Relaxed point defects in FeAl5Co6 (P-3m1)

Each is one defect in a periodic cell, named by the atoms that it adds and removes. Nearby atoms may have rearranged, and its site needn't be the most stable one. Unless it was free, the lattice is the bulk crystal's, which may come from another functional.

One Fe vacancy (Al40Co48Fe7, net moment 1.4 μB), relaxed in r2SCAN:
95
Lattice="4.0031 -6.9335 0 -12.0092 6.9335 0 24.0184 -13.867 -19.6728" pbc="T T T"
Co 24.019 -16.162 -18.873
Co 18 -12.72 -18.873
Co 22.031 -12.72 -18.873
Co 16.012 -9.245 -18.855
Al 20.015 -11.556 -18.056
Al 22.012 -15.025 -18.025
Al 16.012 -11.551 -18.025
Al 14.015 -8.092 -18.025
Co 20.015 -13.864 -17.204
Co 14.008 -10.402 -17.204
Co 18.017 -10.402 -17.204
Co 12.009 -6.934 -17.225
Al 18.01 -12.714 -16.399
Al 12.009 -9.24 -16.399
Al 16.012 -9.245 -16.39
Al 10.012 -5.78 -16.399
Co 16.012 -11.556 -15.565
Co 10.007 -8.09 -15.565
Co 14.011 -8.09 -15.565
Co 8.006 -4.623 -15.577
Al 20.015 -13.867 -14.755
Al 14.01 -10.401 -14.755
Al 18.014 -10.401 -14.755
Al 12.009 -6.934 -14.763
Co 18.014 -12.711 -13.954
Co 12.009 -9.245 -13.954
Co 10.007 -5.778 -13.954
Co 16.012 -9.245 -13.949
Al 16.012 -11.557 -13.114
Al 10.008 -8.089 -13.114
Al 14.01 -8.089 -13.114
Al 8.006 -4.623 -13.117
Co 14.011 -10.401 -12.31
Co 8.006 -6.934 -12.31
Co 12.009 -6.934 -12.311
Co 6.005 -3.467 -12.31
Al 12.009 -9.245 -11.468
Al 6.005 -5.778 -11.468
Al 10.008 -5.778 -11.468
Al 4.003 -2.311 -11.466
Co 10.008 -8.089 -10.643
Co 4.003 -4.623 -10.643
Co 8.006 -4.623 -10.645
Co 2.001 -1.155 -10.643
Fe 8.006 -6.935 -9.835
Fe 2.003 -3.466 -9.835
Fe 6.004 -3.466 -9.835
Fe 0 0 -9.833
Co 12.009 -9.244 -9.025
Co 6.004 -5.779 -9.025
Co 10.008 -5.779 -9.025
Co 4.003 -2.311 -9.023
Al 10.009 -8.089 -8.198
Al 4.003 -4.624 -8.198
Al 8.006 -4.623 -8.203
Al 2 -1.155 -8.198
Co 8.006 -6.94 -7.365
Co 2.007 -3.464 -7.365
Co 6 -3.464 -7.365
Co 0 0 -7.35
Al 6.006 -5.777 -6.559
Al 0 -2.313 -6.559
Al -2.003 1.156 -6.559
Al 4.003 -2.311 -6.546
Co 4.003 -4.636 -5.711
Co -1.99 -1.149 -5.711
Co 1.99 -1.149 -5.711
Co -4.003 2.311 -5.746
Al 8.006 -6.938 -4.921
Al 2.005 -3.465 -4.921
Al 6.001 -3.465 -4.921
Al 0 0 -4.85
Co 6.027 -5.766 -4.125
Co 0 -2.337 -4.125
Co 4.003 -2.311 -4.101
Co -2.023 1.168 -4.125
Al 4.003 -4.656 -3.266
Al -1.972 -1.139 -3.266
Al 1.972 -1.139 -3.266
Al -4.003 2.311 -3.282
Co 2.003 -3.466 -2.472
Co -4.003 -0.002 -2.472
Co -6.006 3.467 -2.472
Al 0 -2.273 -1.655
Al -6.038 1.136 -1.655
Al -1.968 1.136 -1.655
Al -8.006 4.622 -1.632
Co -2.003 -1.157 -0.772
Co -8.006 2.313 -0.772
Co -4.003 2.311 -0.822
Co -10.006 5.777 -0.772
Co 0 0 -0.072
Fe 1.994 -3.471 -0.005
Fe -4.003 0.008 -0.005
Fe -5.997 3.462 -0.005

One Co vacancy (Al40Co47Fe8, net moment 1.9 μB), relaxed in r2SCAN:
95
Lattice="4.0031 -6.9335 0 -12.0092 6.9335 0 24.0184 -13.867 -19.6728" pbc="T T T"
Fe 20.015 -13.875 -19.669
Fe 14.018 -10.396 -19.669
Fe 18.007 -10.396 -19.669
Fe 12.009 -6.934 -19.6
Co 24.018 -16.207 -18.892
Co 18.038 -12.697 -18.892
Co 21.992 -12.697 -18.892
Co 16.012 -9.245 -18.85
Al 22.064 -14.995 -18.025
Al 16.012 -11.611 -18.025
Al 20.015 -11.556 -18.039
Al 13.963 -8.062 -18.025
Co 20.015 -13.869 -17.203
Co 14.012 -10.399 -17.203
Co 18.012 -10.399 -17.203
Al 17.977 -12.733 -16.418
Al 12.009 -9.202 -16.418
Al 16.012 -9.245 -16.395
Al 10.044 -5.799 -16.418
Co 16.012 -11.528 -15.553
Co 9.983 -8.103 -15.553
Co 14.035 -8.103 -15.553
Co 8.006 -4.622 -15.576
Al 14.007 -10.402 -14.755
Al 8.006 -6.929 -14.755
Al 12.009 -6.934 -14.825
Al 6.008 -3.469 -14.755
Co 18.002 -12.718 -13.969
Co 12.009 -9.231 -13.969
Co 10.019 -5.785 -13.969
Co 16.012 -9.245 -13.928
Al 16.012 -11.553 -13.117
Al 10.005 -8.09 -13.117
Al 14.013 -8.09 -13.117
Al 8.006 -4.622 -13.13
Co 14.005 -10.404 -12.31
Co 8.006 -6.926 -12.31
Co 12.009 -6.934 -12.326
Co 6.011 -3.47 -12.31
Al 12.009 -9.243 -11.478
Al 6.004 -5.779 -11.478
Al 10.009 -5.779 -11.478
Al 4.003 -2.311 -11.473
Co 10.009 -8.088 -10.65
Co 4.003 -4.624 -10.65
Co 8.006 -4.622 -10.651
Co 2 -1.155 -10.65
Fe 14.01 -10.401 -9.839
Fe 8.006 -6.932 -9.839
Fe 12.009 -6.934 -9.842
Fe 6.006 -3.467 -9.839
Co 12.009 -9.244 -9.031
Co 6.004 -5.778 -9.031
Co 10.008 -5.778 -9.031
Co 4.003 -2.311 -9.03
Al 10.008 -8.089 -8.205
Al 4.003 -4.622 -8.205
Al 8.006 -4.622 -8.208
Al 2.002 -1.156 -8.205
Co 8.006 -6.934 -7.363
Co 2.002 -3.467 -7.363
Co 6.005 -3.467 -7.363
Co 0 0 -7.363
Al 6.004 -5.778 -6.559
Al 0 -2.311 -6.559
Al 4.003 -2.311 -6.557
Al -2.001 1.155 -6.559
Co 4.003 -4.622 -5.718
Co -2.002 -1.156 -5.718
Co 2.002 -1.156 -5.718
Co -4.003 2.311 -5.722
Al 8.006 -6.933 -4.918
Al 2.001 -3.467 -4.918
Al 6.005 -3.467 -4.918
Al 0 0 -4.913
Co 6.005 -5.778 -4.104
Co 0 -2.311 -4.104
Co 4.003 -2.311 -4.097
Co -2.002 1.156 -4.104
Al 4.003 -4.626 -3.272
Al -1.999 -1.154 -3.272
Al 1.999 -1.154 -3.272
Al -4.003 2.311 -3.28
Co 2.003 -3.466 -2.469
Co -4.003 -0.002 -2.469
Co 0 0 -2.46
Co -6.006 3.468 -2.469
Al 0 -2.31 -1.634
Al -6.006 1.155 -1.634
Al -2 1.155 -1.634
Al -8.006 4.622 -1.619
Co -1.997 -1.153 -0.8
Co -8.006 2.306 -0.8
Co -4.003 2.311 -0.823
Co -10.012 5.781 -0.8

One Al vacancy (Al39Co48Fe8, net moment 3.9 μB), relaxed in r2SCAN:
95
Lattice="4.0031 -6.9335 0 -12.0092 6.9335 0 24.0184 -13.867 -19.6728" pbc="T T T"
Fe 20.015 -13.867 -19.641
Co 24.018 -16.178 -18.87
Co 26.056 -19.624 -18.846
Co 17.978 -12.691 -18.846
Co 16.012 -9.287 -18.846
Al 18.029 -15.014 -18.037
Al 22.002 -15.014 -18.037
Al 20.015 -11.573 -18.037
Co 16.012 -11.556 -17.937
Co 16.012 -13.858 -17.244
Co 20.015 -13.867 -17.177
Co 14.019 -10.405 -17.244
Co 18.006 -10.405 -17.244
Al 14.048 -12.69 -16.369
Al 17.976 -12.69 -16.369
Al 16.012 -9.288 -16.369
Al 12.009 -9.245 -16.39
Co 10.007 -8.089 -15.554
Co 14.011 -8.089 -15.554
Co 8.006 -4.623 -15.554
Al 16.012 -13.836 -14.763
Al 14.038 -10.416 -14.763
Al 17.986 -10.416 -14.763
Al 8.006 -6.934 -14.75
Co 12.009 -9.245 -13.953
Co 20.015 -16.143 -13.922
Co 18.045 -12.729 -13.922
Co 9.977 -5.796 -13.922
Al 16.012 -11.556 -13.172
Al 12.009 -11.548 -13.106
Al 10.014 -8.093 -13.106
Al 14.004 -8.093 -13.106
Co 16.012 -13.855 -12.32
Co 14.022 -10.407 -12.32
Co 8.006 -6.934 -12.271
Co 5.994 -3.473 -12.32
Al 14.014 -12.71 -11.462
Al 12.009 -9.245 -11.477
Al 6.002 -5.776 -11.462
Al 4.003 -2.315 -11.462
Co 4.003 -4.623 -10.652
Co 12.009 -11.553 -10.642
Co 10.01 -8.091 -10.642
Co 1.999 -1.157 -10.642
Fe 16.012 -13.866 -9.839
Fe 14.012 -10.401 -9.839
Fe 8.006 -6.934 -9.827
Fe 6.003 -3.468 -9.839
Co 12.009 -9.245 -9.031
Co 6.005 -5.778 -9.023
Co 10.008 -5.778 -9.023
Co 4.003 -2.311 -9.023
Al 10.008 -8.09 -8.202
Al 4.003 -4.623 -8.204
Al 8.006 -4.622 -8.202
Al 2.001 -1.156 -8.202
Co 8.006 -6.934 -7.355
Co 2.001 -3.467 -7.362
Co 6.005 -3.467 -7.362
Co 0 0 -7.362
Al 2.003 -5.777 -6.553
Al 6.003 -5.777 -6.553
Al 0 -2.311 -6.558
Al 4.003 -2.313 -6.553
Co 6.005 -8.089 -5.721
Co 4.003 -4.623 -5.715
Co -2.002 -1.155 -5.721
Co -4.003 2.31 -5.721
Al 2.001 -3.467 -4.916
Al -4.003 0 -4.911
Al 0 0 -4.916
Al -6.005 3.467 -4.916
Co 8.006 -9.244 -4.1
Co 6.006 -5.779 -4.1
Co 0 -2.311 -4.11
Co -2.002 1.155 -4.1
Al 0 -4.621 -3.276
Al 4.003 -4.623 -3.262
Al -2.001 -1.156 -3.276
Al 2.001 -1.156 -3.276
Co 4.003 -6.931 -2.468
Co 2.004 -3.468 -2.468
Co -4.003 0 -2.459
Co -6.007 3.465 -2.468
Al 2.004 -5.776 -1.623
Al 0 -2.311 -1.635
Al -6.007 1.157 -1.623
Al -8.006 4.619 -1.623
Co -5.997 -1.152 -0.807
Co -2.009 -1.152 -0.807
Co -4.003 2.303 -0.807
Co -8.006 2.311 -0.72
Fe -1.988 -3.459 -0.008
Fe 1.988 -3.459 -0.008
Fe 0 -0.016 -0.008
